Relaxed structures from a DFT study of an O vacancy near the interface of Al2O3 on Al0.25Ga0.75N(0001)

They can include metastable forms and reference structures, such as a clean host or a free molecule. Learned potentials proposed many of the starting structures, and made any amorphous part.

A periodic cell (Al71Ga56H4N75O78, charge +1, net moment 1 μB), relaxed in r2SCAN:
284
Lattice="11.4785 0 0 -0.4415 11.47 0 -0.3357 -0.4538 23.5157" pbc="T T T"
N 3.519 0.892 0.025
N 5.595 3.179 0.031
N 2.556 3.99 0.101
N 10.972 4.785 0.124
N 7.87 5.49 0.071
N 0.809 10.061 0.075
N 8.746 2.395 0.166
N 4.727 6.296 0.188
N 6.934 8.597 0.168
N 3.963 9.336 0.238
N 6.557 0.165 0.313
N 1.752 7.07 0.272
N 10.052 7.829 0.332
N 9.127 10.91 0.328
N 0.378 1.672 0.395
Al 5.206 1.459 0.743
Ga 2.211 2.187 0.735
Ga 7.376 3.719 0.701
Ga 10.483 3.009 0.767
Ga 4.34 4.475 0.766
Ga 1.243 5.241 0.811
Ga 9.589 5.99 0.828
Ga 6.558 6.764 0.774
Al 3.502 7.574 0.839
Ga 2.576 10.616 0.765
Ga 10.961 11.308 0.822
Al 8.305 0.714 0.89
Ga 0.362 8.322 0.874
Ga 8.676 9.082 0.902
Al 5.683 9.837 0.859
N 5.182 1.392 2.671
N 2.17 2.169 2.71
N 10.52 2.968 2.723
N 7.403 3.722 2.688
N 4.324 4.489 2.717
N 6.531 6.795 2.726
N 3.405 7.557 2.723
N 5.668 9.889 2.741
N 2.559 10.665 2.715
N 8.249 0.677 2.762
N 1.252 5.297 2.756
N 9.621 6.006 2.772
N 0.401 8.294 2.801
N 8.729 9.083 2.814
N 10.954 11.355 2.765
Al 6.511 0.178 3.344
Al 3.456 0.925 3.342
Ga 5.644 3.194 3.327
Ga 3.878 9.358 3.349
Ga 0.373 1.69 3.358
Ga 8.736 2.469 3.364
Ga 2.56 3.977 3.353
Ga 10.961 4.745 3.392
Ga 7.836 5.499 3.363
Ga 4.761 6.283 3.351
Al 1.695 7.037 3.381
Ga 10.072 7.801 3.392
Ga 6.956 8.573 3.408
Ga 0.82 10.103 3.405
Ga 9.164 10.881 3.403
N 6.522 0.174 5.239
N 3.41 0.89 5.252
N 0.316 1.717 5.312
N 8.784 2.473 5.315
N 5.646 3.212 5.278
N 2.548 3.973 5.299
N 10.931 4.702 5.345
N 7.811 5.541 5.312
N 4.797 6.31 5.305
N 1.67 7.028 5.274
N 10.036 7.834 5.335
N 3.842 9.38 5.294
N 0.831 10.119 5.343
N 9.173 10.832 5.348
N 6.99 8.556 5.354
Ga 8.285 0.676 5.926
Ga 5.18 1.426 5.903
Ga 2.102 2.186 5.946
Al 10.506 2.952 5.949
Ga 7.415 3.731 5.922
Ga 4.323 4.505 5.895
Ga 9.605 6.021 5.923
Al 6.53 6.802 5.913
Ga 3.432 7.575 5.92
Ga 0.35 8.318 5.939
Al 8.734 9.079 5.933
Ga 5.635 9.863 5.915
Al 2.556 10.626 5.925
Ga -0.086 -0.088 5.958
Ga 1.226 5.25 5.956
N 5.161 1.445 7.849
N 4.268 4.494 7.833
N 6.527 6.804 7.8
N 8.748 9.091 7.825
N 2.57 10.602 7.82
N -0.057 -0.056 7.912
N 8.282 0.702 7.879
N 2.058 2.224 7.922
N 10.493 2.9 7.857
N 7.434 3.698 7.873
N 1.248 5.221 7.927
N 9.612 6.009 7.861
N 3.431 7.618 7.872
N 0.346 8.309 7.883
N 5.582 9.871 7.859
Ga 5.624 3.235 8.443
Ga 4.755 6.294 8.424
Ga 6.957 8.615 8.442
Ga 6.5 0.187 8.497
Ga 3.398 0.916 8.502
Al 0.327 1.685 8.534
Al 8.742 2.444 8.461
Al 2.57 3.968 8.478
Ga 10.9 4.717 8.501
Ga 7.836 5.523 8.471
Ga 1.676 7.048 8.509
Ga 10.055 7.789 8.505
Al 3.855 9.374 8.472
Ga 0.81 10.09 8.526
Ga 9.192 10.88 8.487
N 8.759 2.461 10.345
N 4.756 6.273 10.347
N 5.592 3.272 10.382
N 2.643 3.981 10.39
N 7.801 5.539 10.421
N 6.925 8.696 10.376
N 3.849 9.411 10.369
N 9.208 10.879 10.426
N 6.453 0.2 10.454
N 3.371 0.885 10.47
N 0.295 1.681 10.484
N 10.858 4.696 10.47
N 1.683 7.023 10.485
N 10.054 7.759 10.45
N 0.851 10.043 10.485
Ga 7.394 3.716 10.916
Ga 1.216 5.195 10.884
Ga 5.125 1.509 11.023
Ga 2.086 2.218 11.032
Al 10.44 2.927 11.025
Al 4.368 4.558 10.999
Ga 6.492 6.866 10.961
Ga 3.482 7.598 10.973
Ga 8.738 9.108 10.984
Al 5.585 9.91 10.995
Ga 8.272 0.672 11.056
Ga 0.332 8.261 11.139
Al 2.547 10.599 11.105
Ga -0.07 -0.193 11.156
Ga 9.528 6.014 11.176
H 8.296 0.635 12.584
O 1.1 4.964 12.717
O 6.559 7.349 12.732
O 5.313 9.927 12.738
O 7.32 3.389 12.755
O 4.699 4.747 12.779
O 3.845 7.496 12.784
O 9.034 8.965 12.808
O 4.749 2.005 12.852
O 10.388 2.976 12.853
O -0.258 10.677 12.942
O 2.571 10.804 12.904
O 1.899 2.399 12.956
O 8.971 6.128 13.011
O 0.215 7.87 13.036
Al 8.119 7.666 13.548
Al 5.681 3.382 13.639
Al 0.533 3.477 13.59
Al 8.745 2.891 13.745
Al 5.293 8.313 13.698
Al 3.974 6.051 13.798
Al 0.817 6.364 13.765
Al 4.143 10.759 13.841
Al 10.542 9.189 13.916
Al 3.33 2.131 13.977
Al 1.1 11.158 14.147
O 8.627 1.297 14.558
O 2.389 6.135 14.641
O -0.402 5.493 14.656
Al 9.306 5.746 14.795
O 6.934 8.575 14.762
O 5.511 0.417 14.853
O 0.349 0.875 14.861
O 4.14 3.459 14.895
O 5.073 6.787 14.93
O 4.224 9.33 14.876
O 3.067 0.687 15.012
O 9.531 7.646 15.004
O 6.685 2.934 15.1
O 9.031 3.984 15.059
O 0.711 9.66 15.105
O 9.451 10.211 15.081
Al 10.106 0.466 15.153
O 0.818 3.416 15.325
Al 7.023 1.105 15.437
O 7.505 5.866 15.56
Al 7.991 9.562 15.83
Al 6.483 7.251 16.012
Al 7.502 4.146 16.194
Al -0.134 4.788 16.314
Al 4.481 0.772 16.389
Al 0.478 1.962 16.368
Al 2.365 6.316 16.408
O 7.273 11.039 16.408
Al 4.349 3.816 16.627
Al 4.017 9.036 16.559
O 10.247 1.328 16.662
O 2.527 8.068 16.69
Al 0.969 9.017 16.705
O 9.729 5.736 16.86
O 0.76 6.145 16.937
Al 9.6 7.515 16.926
O 7.953 8.222 17.015
O 6.154 1.357 17.06
O 5.296 7.958 17.232
O 3.833 2.246 17.289
O 5.931 4.404 17.254
O 3.274 5.095 17.309
O 10.788 8.807 17.313
O 3.93 10.672 17.339
O -0.188 3.419 17.508
O 1.427 1.145 17.569
O 8.502 3.696 17.676
Al 7.197 0.325 17.94
Al 9.642 2.376 17.922
O 1.559 9.717 18.29
Al 9.091 5.243 18.554
Al 1.538 -0.098 18.689
O 8.552 1.094 18.674
O 9.741 7.17 18.91
Al 3.458 2.275 19.029
Al 5.087 7.583 18.951
Al 10.324 9.173 19.026
Al 5.944 4.56 19.06
O 5.927 10.718 19.087
O 2.153 3.528 19.214
Al 2.938 5.217 19.226
O 8.776 10.063 19.226
Al 4.096 10.558 19.218
Al 0.304 3.387 19.295
O 4.675 5.91 19.313
O 3.752 8.733 19.275
O 10.657 2.031 19.421
O 1.711 6.549 19.387
O -0.455 10.906 19.43
O 3.177 0.465 19.488
O 10.662 4.848 19.463
Al 1.963 8.349 19.513
Al 9.935 0.394 19.599
O 4.924 3.172 19.608
O 7.563 5.135 19.588
Al -0.17 6.556 19.694
Al 7.17 9.614 19.684
O 6.527 8.027 19.788
O 0.161 8.399 19.993
O 0.565 3.546 21.191
O 3.076 5.018 21.154
O 3.988 10.572 21.168
O 9.354 0.534 21.311
O 6.756 1.956 21.258
O 3.424 2.189 21.347
O 2.073 8.668 21.325
H 1.615 -0.376 21.415
O 5.831 4.689 21.45
Al 5.313 2.866 21.498
O 8.962 3.755 21.47
Al 7.621 5.046 21.53
O 10.828 6.267 21.462
O 7.266 9.686 21.465
Al 3.213 0.387 21.61
O 8.022 6.84 21.605
O 4.835 7.571 21.572
O 10.028 9.164 21.628
Al 2.247 3.555 21.739
Al 10.614 4.448 21.736
Al 6.644 8.006 21.737
Al 0.442 9.403 21.676
Al 8.378 2.025 21.791
Al 4.489 5.817 21.837
Al 3.702 8.942 21.897
Al 9.628 7.426 22.025
Al 8.768 10.396 22.029
H 6.263 -0.292 22.803
H 1.367 6.623 22.767

A periodic cell (Al71Ga56H4N75O78), relaxed in r2SCAN:
284
Lattice="11.4785 0 0 -0.4415 11.47 0 -0.3357 -0.4538 23.5157" pbc="T T T"
N 5.599 3.185 0.044
N 3.516 0.904 0.07
N 2.554 3.991 0.114
N 10.975 4.794 0.121
N 7.874 5.501 0.076
N 0.824 10.093 0.141
N 0.373 1.688 0.229
N 8.75 2.403 0.172
N 4.729 6.298 0.201
N 6.94 8.601 0.181
N 3.964 9.34 0.249
N 6.557 0.171 0.32
N 1.753 7.083 0.281
N 10.067 7.846 0.327
N 9.139 10.924 0.336
Al 5.2 1.464 0.745
Ga 7.378 3.728 0.699
Ga 2.196 2.184 0.752
Ga 10.498 3.012 0.77
Ga 4.338 4.474 0.77
Ga 1.247 5.254 0.804
Ga 9.599 6.007 0.815
Ga 6.56 6.77 0.778
Al 3.503 7.582 0.844
Ga 2.59 10.633 0.794
Ga 10.973 11.346 0.84
Al 8.306 0.72 0.888
Ga 0.373 8.348 0.875
Ga 8.689 9.093 0.899
Al 5.683 9.842 0.858
N 5.189 1.4 2.686
N 2.164 2.174 2.721
N 10.528 2.975 2.721
N 7.409 3.73 2.693
N 4.327 4.493 2.728
N 6.535 6.802 2.735
N 3.41 7.563 2.733
N 5.673 9.896 2.747
N 2.57 10.671 2.748
N 8.253 0.684 2.767
N 1.255 5.305 2.759
N 9.626 6.016 2.769
N 0.405 8.303 2.814
N 8.737 9.092 2.817
N 10.958 11.376 2.777
Al 6.515 0.186 3.347
Al 3.459 0.937 3.349
Ga 5.651 3.199 3.329
Ga 0.376 1.703 3.371
Ga 8.746 2.478 3.361
Ga 2.561 3.98 3.354
Ga 10.964 4.752 3.387
Ga 7.844 5.507 3.36
Ga 4.764 6.288 3.353
Al 1.697 7.044 3.382
Ga 10.079 7.808 3.391
Ga 6.963 8.582 3.406
Ga 3.885 9.364 3.357
Ga 0.821 10.115 3.407
Ga 9.172 10.891 3.403
N 6.528 0.179 5.246
N 3.415 0.899 5.264
N 0.32 1.725 5.326
N 8.79 2.478 5.319
N 5.652 3.217 5.285
N 2.552 3.979 5.305
N 10.936 4.708 5.347
N 7.818 5.546 5.315
N 4.803 6.316 5.311
N 1.676 7.034 5.28
N 10.041 7.839 5.34
N 3.85 9.385 5.307
N 6.996 8.562 5.358
N 0.835 10.126 5.352
N 9.177 10.838 5.354
Ga 8.291 0.681 5.929
Ga 5.185 1.432 5.907
Ga 7.422 3.736 5.922
Ga 4.328 4.51 5.896
Ga 9.612 6.027 5.924
Al 6.536 6.807 5.913
Ga 3.438 7.58 5.922
Ga 0.355 8.325 5.939
Al 8.74 9.085 5.935
Ga 5.642 9.868 5.919
Al 2.561 10.632 5.928
Ga -0.082 -0.082 5.963
Ga 2.107 2.193 5.951
Al 10.51 2.96 5.953
Ga 1.23 5.256 5.957
N 4.274 4.497 7.836
N 6.535 6.807 7.802
N 8.754 9.095 7.829
N 2.575 10.606 7.827
N -0.053 -0.052 7.919
N 8.288 0.706 7.886
N 5.166 1.448 7.856
N 2.063 2.228 7.928
N 10.499 2.904 7.863
N 7.44 3.702 7.876
N 1.254 5.226 7.932
N 9.618 6.013 7.865
N 3.438 7.622 7.875
N 0.351 8.313 7.886
N 5.589 9.875 7.866
Ga 5.63 3.237 8.445
Ga 4.761 6.298 8.424
Ga 6.963 8.618 8.446
Ga 6.505 0.192 8.504
Ga 3.402 0.921 8.51
Al 0.333 1.688 8.54
Al 8.748 2.448 8.465
Al 2.576 3.97 8.48
Ga 10.907 4.721 8.505
Ga 7.842 5.525 8.473
Ga 1.682 7.054 8.509
Ga 10.061 7.792 8.508
Al 3.861 9.378 8.476
Ga 0.814 10.094 8.531
Ga 9.197 10.882 8.494
N 8.767 2.465 10.348
N 4.763 6.276 10.346
N 5.597 3.272 10.383
N 2.651 3.981 10.389
N 7.808 5.537 10.422
N 6.932 8.697 10.381
N 3.855 9.414 10.373
N 9.212 10.878 10.434
N 6.457 0.204 10.463
N 3.37 0.888 10.479
N 0.299 1.681 10.489
N 10.868 4.697 10.474
N 1.691 7.03 10.483
N 10.06 7.758 10.454
N 0.855 10.044 10.491
Ga 7.398 3.716 10.921
Ga 1.228 5.2 10.88
Ga 5.124 1.512 11.033
Al 10.449 2.929 11.033
Al 4.375 4.56 10.998
Ga 6.499 6.865 10.965
Ga 3.491 7.599 10.977
Ga 8.743 9.105 10.995
Al 5.592 9.91 11
Ga 8.279 0.677 11.059
Ga 2.085 2.225 11.051
Ga 0.337 8.261 11.145
Al 2.551 10.6 11.112
Ga -0.064 -0.192 11.166
Ga 9.536 6.012 11.181
H 8.314 0.652 12.588
O 1.142 4.981 12.709
O 6.575 7.341 12.734
O 5.323 9.92 12.741
O 7.316 3.37 12.755
O 4.714 4.751 12.771
O 3.858 7.489 12.785
O 9.044 8.951 12.815
O 4.733 2.011 12.857
O 10.39 2.98 12.857
O 2.577 10.794 12.911
O 1.881 2.418 12.966
O 8.982 6.107 13.011
O 0.223 7.864 13.041
O -0.254 10.676 12.95
Al 5.676 3.379 13.643
Al 0.517 3.533 13.619
Al 8.135 7.645 13.561
Al 8.745 2.867 13.74
Al 5.307 8.303 13.706
Al 3.981 6.043 13.802
Al 0.83 6.364 13.773
Al 4.15 10.746 13.847
Al 10.55 9.179 13.934
Al 3.31 2.147 13.99
Al 1.104 11.153 14.162
O 8.627 1.28 14.569
O -0.383 5.401 14.604
O 2.398 6.141 14.647
Al 9.322 5.716 14.805
O 6.944 8.563 14.762
O 5.509 0.413 14.851
O 0.356 0.848 14.901
O 4.134 3.488 14.882
O 5.083 6.778 14.93
O 4.234 9.316 14.877
O 3.061 0.692 15.014
O 9.56 7.618 14.993
O 6.671 2.923 15.104
O 9.017 3.957 15.051
O 0.713 9.65 15.106
O 9.45 10.198 15.088
Al 10.108 0.454 15.179
O 0.851 3.388 15.345
Al 7.02 1.095 15.446
O 7.507 5.854 15.544
Al 7.993 9.547 15.841
Al 6.492 7.238 16.021
Al 7.498 4.138 16.192
Al -0.117 4.763 16.312
Al 4.482 0.764 16.398
Al 0.495 1.942 16.406
Al 2.367 6.328 16.416
O 7.269 11.021 16.413
Al 4.35 3.833 16.62
Al 4.022 9.03 16.567
O 10.249 1.324 16.68
O 2.523 8.077 16.69
Al 0.968 9.036 16.724
O 9.744 5.696 16.803
O 0.746 6.157 16.887
Al 9.611 7.479 16.935
O 7.958 8.187 16.998
O 6.155 1.345 17.063
O 5.297 7.944 17.238
O 3.839 2.26 17.259
O 5.933 4.412 17.254
O 3.272 5.101 17.306
O 10.773 8.797 17.293
O 3.952 10.659 17.329
O -0.185 3.41 17.513
O 1.436 1.17 17.645
O 8.498 3.699 17.674
Al 7.186 0.304 17.946
Al 9.634 2.382 17.929
O 1.559 9.737 18.296
Al 9.098 5.244 18.553
O 8.533 1.097 18.667
Al 1.561 -0.084 18.78
O 9.706 7.077 18.852
Al 3.463 2.267 19.003
Al 5.073 7.582 18.963
Al 10.345 9.232 18.995
Al 5.943 4.558 19.069
O 5.924 10.706 19.1
O 2.158 3.525 19.212
Al 2.94 5.208 19.24
O 8.755 10.045 19.214
Al 4.089 10.558 19.239
Al 0.311 3.369 19.304
O 4.673 5.905 19.318
O 3.734 8.723 19.28
O -0.509 10.932 19.328
O 3.264 0.48 19.424
O 10.625 2.045 19.435
O 1.711 6.527 19.366
O 10.67 4.825 19.468
Al 1.929 8.34 19.534
Al 9.91 0.401 19.589
O 4.919 3.171 19.602
O 7.563 5.127 19.592
Al -0.179 6.552 19.673
Al 7.163 9.606 19.705
O 6.516 8.023 19.802
O 0.129 8.36 19.896
O 0.568 3.526 21.202
O 3.08 5.003 21.166
O 3.959 10.553 21.177
O 9.35 0.538 21.31
O 6.751 1.953 21.265
O 3.422 2.163 21.363
O 10.828 6.265 21.447
O 2.039 8.581 21.354
Al 5.289 2.841 21.495
O 8.96 3.758 21.477
O 5.833 4.684 21.454
Al 7.626 5.059 21.528
O 7.289 9.678 21.481
Al 3.056 0.32 21.611
O 8.051 6.856 21.61
O 4.836 7.565 21.589
O 10.085 9.205 21.63
Al 2.257 3.528 21.746
Al 10.618 4.455 21.722
Al 6.652 8.002 21.75
Al 0.554 9.651 21.715
Al 8.372 2.031 21.794
Al 4.49 5.81 21.846
Al 3.672 8.928 21.895
Al 9.675 7.468 22.011
Al 8.798 10.395 22.032
H 0.04 1.198 22.723
H 6.25 -0.284 22.809
H 1.37 6.662 22.776

A periodic cell (Al71Ga56H4N75O78, charge +1, net moment 1 μB), relaxed in r2SCAN:
284
Lattice="11.4785 0 0 -0.4415 11.47 0 -0.3357 -0.4538 23.5157" pbc="T T T"
N 3.517 0.9 0.027
N 5.603 3.184 0.04
N 2.558 3.993 0.106
N 10.977 4.782 0.132
N 7.875 5.489 0.076
N 0.803 10.076 0.059
N 0.376 1.676 0.209
N 8.751 2.395 0.174
N 4.73 6.3 0.193
N 6.936 8.599 0.17
N 3.964 9.341 0.237
N 6.557 0.169 0.317
N 1.753 7.077 0.271
N 10.053 7.825 0.335
N 9.129 10.912 0.331
Al 5.209 1.465 0.75
Ga 2.191 2.187 0.739
Ga 7.382 3.72 0.711
Ga 10.498 2.999 0.779
Ga 4.343 4.476 0.771
Ga 1.247 5.246 0.815
Ga 9.594 5.985 0.835
Ga 6.562 6.766 0.777
Al 3.504 7.579 0.84
Ga 2.574 10.62 0.755
Ga 10.964 11.336 0.818
Al 8.305 0.714 0.894
Ga 0.36 8.329 0.872
Ga 8.68 9.083 0.906
Al 5.684 9.839 0.861
N 5.184 1.395 2.676
N 2.164 2.169 2.702
N 10.528 2.966 2.721
N 7.408 3.724 2.696
N 4.327 4.491 2.722
N 6.534 6.798 2.729
N 3.407 7.561 2.724
N 5.669 9.892 2.743
N 2.559 10.669 2.709
N 8.251 0.679 2.766
N 1.255 5.3 2.76
N 9.624 6.007 2.778
N 0.403 8.3 2.799
N 8.733 9.086 2.817
N 10.959 11.367 2.753
Al 6.513 0.181 3.348
Al 3.453 0.93 3.34
Ga 5.648 3.197 3.332
Ga 3.878 9.363 3.348
Ga 0.376 1.694 3.366
Ga 8.744 2.472 3.367
Ga 2.562 3.975 3.354
Ga 10.964 4.743 3.395
Ga 7.839 5.502 3.368
Ga 4.763 6.286 3.354
Al 1.696 7.041 3.381
Ga 10.075 7.802 3.394
Ga 6.959 8.577 3.41
Ga 0.818 10.112 3.401
Ga 9.172 10.886 3.401
N 6.525 0.176 5.242
N 3.411 0.893 5.251
N 0.319 1.719 5.317
N 8.788 2.475 5.319
N 5.649 3.214 5.282
N 2.55 3.974 5.3
N 10.935 4.703 5.348
N 7.814 5.543 5.317
N 4.8 6.314 5.308
N 1.673 7.032 5.275
N 10.04 7.836 5.337
N 3.844 9.384 5.295
N 0.833 10.123 5.341
N 9.177 10.835 5.348
N 6.992 8.559 5.356
Ga 8.289 0.678 5.928
Ga 5.181 1.429 5.904
Ga 2.105 2.189 5.949
Ga 7.419 3.733 5.925
Ga 4.325 4.507 5.897
Ga 9.61 6.023 5.926
Al 6.532 6.804 5.916
Ga 3.435 7.579 5.922
Ga 0.353 8.322 5.94
Al 8.737 9.082 5.934
Ga 5.636 9.865 5.917
Al 2.558 10.629 5.925
Ga -0.083 -0.086 5.962
Al 10.509 2.955 5.954
Ga 1.229 5.253 5.957
N 4.27 4.496 7.836
N 6.531 6.806 7.803
N 8.752 9.093 7.827
N 2.573 10.604 7.821
N -0.054 -0.054 7.915
N 8.285 0.704 7.882
N 5.164 1.447 7.852
N 2.062 2.227 7.925
N 10.497 2.902 7.862
N 7.438 3.7 7.877
N 1.252 5.224 7.93
N 9.616 6.011 7.865
N 3.434 7.62 7.874
N 0.35 8.312 7.885
N 5.585 9.873 7.861
Ga 5.627 3.237 8.445
Ga 4.758 6.297 8.426
Ga 6.96 8.617 8.444
Ga 6.503 0.189 8.499
Ga 3.401 0.918 8.505
Al 0.331 1.686 8.537
Al 8.745 2.445 8.464
Al 2.573 3.97 8.481
Ga 10.904 4.719 8.504
Ga 7.839 5.525 8.473
Ga 1.679 7.05 8.511
Ga 10.058 7.792 8.507
Al 3.858 9.376 8.475
Ga 0.813 10.092 8.529
Ga 9.195 10.882 8.49
N 8.763 2.462 10.349
N 4.759 6.275 10.35
N 5.595 3.274 10.385
N 2.646 3.982 10.394
N 7.805 5.54 10.424
N 6.929 8.697 10.379
N 3.852 9.413 10.373
N 9.211 10.881 10.431
N 6.456 0.201 10.457
N 3.374 0.886 10.474
N 0.299 1.682 10.488
N 10.863 4.697 10.474
N 1.686 7.024 10.489
N 10.058 7.761 10.453
N 0.855 10.044 10.489
Ga 7.398 3.718 10.918
Ga 1.22 5.196 10.889
Ga 5.128 1.51 11.025
Ga 2.089 2.22 11.035
Al 10.444 2.929 11.029
Al 4.372 4.56 11.001
Ga 6.495 6.868 10.963
Ga 3.486 7.599 10.976
Ga 8.741 9.108 10.988
Al 5.589 9.911 10.997
Ga 8.275 0.674 11.059
Ga 0.335 8.262 11.142
Al 2.55 10.6 11.109
Ga -0.066 -0.191 11.159
Ga 9.532 6.016 11.178
H 8.296 0.636 12.588
O 1.108 4.965 12.724
O 6.564 7.348 12.734
O 5.319 9.924 12.741
O 7.325 3.391 12.758
O 4.702 4.748 12.781
O 3.847 7.494 12.788
O 9.038 8.964 12.812
O 4.754 2.006 12.855
O 10.394 2.977 12.857
O -0.254 10.679 12.947
O 2.576 10.806 12.91
O 1.902 2.398 12.961
O 8.98 6.128 13.015
O 0.219 7.871 13.04
Al 5.686 3.385 13.64
Al 0.539 3.476 13.597
Al 8.123 7.664 13.552
Al 8.751 2.89 13.747
Al 5.297 8.309 13.701
Al 3.975 6.049 13.803
Al 0.821 6.365 13.77
Al 4.15 10.755 13.843
Al 10.546 9.19 13.92
Al 3.334 2.132 13.98
Al 1.105 11.16 14.151
O 8.632 1.298 14.563
O -0.393 5.491 14.665
O 2.39 6.14 14.652
Al 9.314 5.746 14.799
O 6.938 8.573 14.766
O 5.513 0.416 14.855
O 0.354 0.871 14.874
O 4.144 3.464 14.896
O 5.078 6.785 14.932
O 4.225 9.326 14.879
O 3.067 0.692 15.019
O 9.539 7.645 15.009
O 6.688 2.934 15.101
O 9.037 3.983 15.061
O 0.715 9.664 15.111
O 9.455 10.209 15.085
Al 10.109 0.464 15.16
O 0.82 3.407 15.334
Al 7.025 1.106 15.438
O 7.512 5.866 15.559
Al 7.994 9.562 15.834
Al 6.486 7.248 16.014
Al 7.509 4.146 16.194
Al -0.13 4.777 16.321
Al 4.483 0.772 16.392
Al 0.484 1.95 16.384
Al 2.362 6.317 16.42
O 7.278 11.041 16.409
Al 4.354 3.82 16.627
Al 4.016 9.036 16.563
O 10.25 1.317 16.674
O 2.519 8.072 16.703
Al 0.969 9.039 16.718
O 9.732 5.733 16.865
Al 9.604 7.513 16.929
O 0.763 6.125 16.961
O 7.958 8.222 17.02
O 6.156 1.357 17.062
O 5.939 4.41 17.25
O 5.297 7.958 17.233
O 3.832 2.249 17.286
O 3.282 5.098 17.314
O 10.791 8.809 17.327
O 3.932 10.672 17.341
O -0.186 3.407 17.515
O 1.416 1.133 17.604
O 8.508 3.69 17.677
Al 7.204 0.328 17.94
Al 9.646 2.369 17.931
O 1.558 9.728 18.305
Al 9.096 5.236 18.557
Al 1.543 -0.095 18.745
O 8.556 1.091 18.686
O 9.743 7.164 18.915
Al 3.474 2.284 19.028
Al 5.091 7.586 18.953
Al 10.319 9.15 19.044
Al 5.952 4.566 19.054
O 5.937 10.715 19.081
O 2.161 3.529 19.221
Al 2.948 5.219 19.23
O 8.784 10.065 19.224
Al 4.111 10.561 19.221
Al 0.312 3.378 19.3
O 4.684 5.913 19.315
O 3.758 8.738 19.279
O 10.664 2.021 19.431
O 1.724 6.553 19.395
O 3.204 0.476 19.498
O 10.67 4.84 19.464
Al 1.967 8.356 19.513
O -0.44 10.889 19.507
Al 9.938 0.387 19.613
O 4.938 3.181 19.599
O 7.571 5.13 19.591
Al -0.161 6.543 19.693
Al 7.176 9.611 19.681
O 6.533 8.025 19.788
O 0.162 8.376 19.998
O 0.57 3.535 21.2
O 3.079 5.026 21.159
O 4.022 10.584 21.171
O 9.357 0.531 21.323
O 6.758 1.959 21.261
O 2.071 8.71 21.318
O 3.463 2.214 21.357
Al 5.32 2.877 21.504
O 8.967 3.75 21.474
O 5.832 4.694 21.457
Al 7.623 5.041 21.536
O 10.827 6.257 21.464
O 7.26 9.688 21.462
Al 3.25 0.412 21.61
O 8.013 6.834 21.608
O 4.832 7.578 21.572
O 10.003 9.138 21.62
Al 2.258 3.559 21.745
Al 10.619 4.441 21.746
Al 6.641 8.007 21.738
Al 0.41 9.38 21.66
Al 8.377 2.024 21.801
Al 4.491 5.823 21.843
Al 3.706 8.959 21.897
Al 9.619 7.407 22.03
Al 8.762 10.387 22.034
H 0.021 1.206 22.703
H 6.262 -0.288 22.807
H 1.368 6.622 22.767
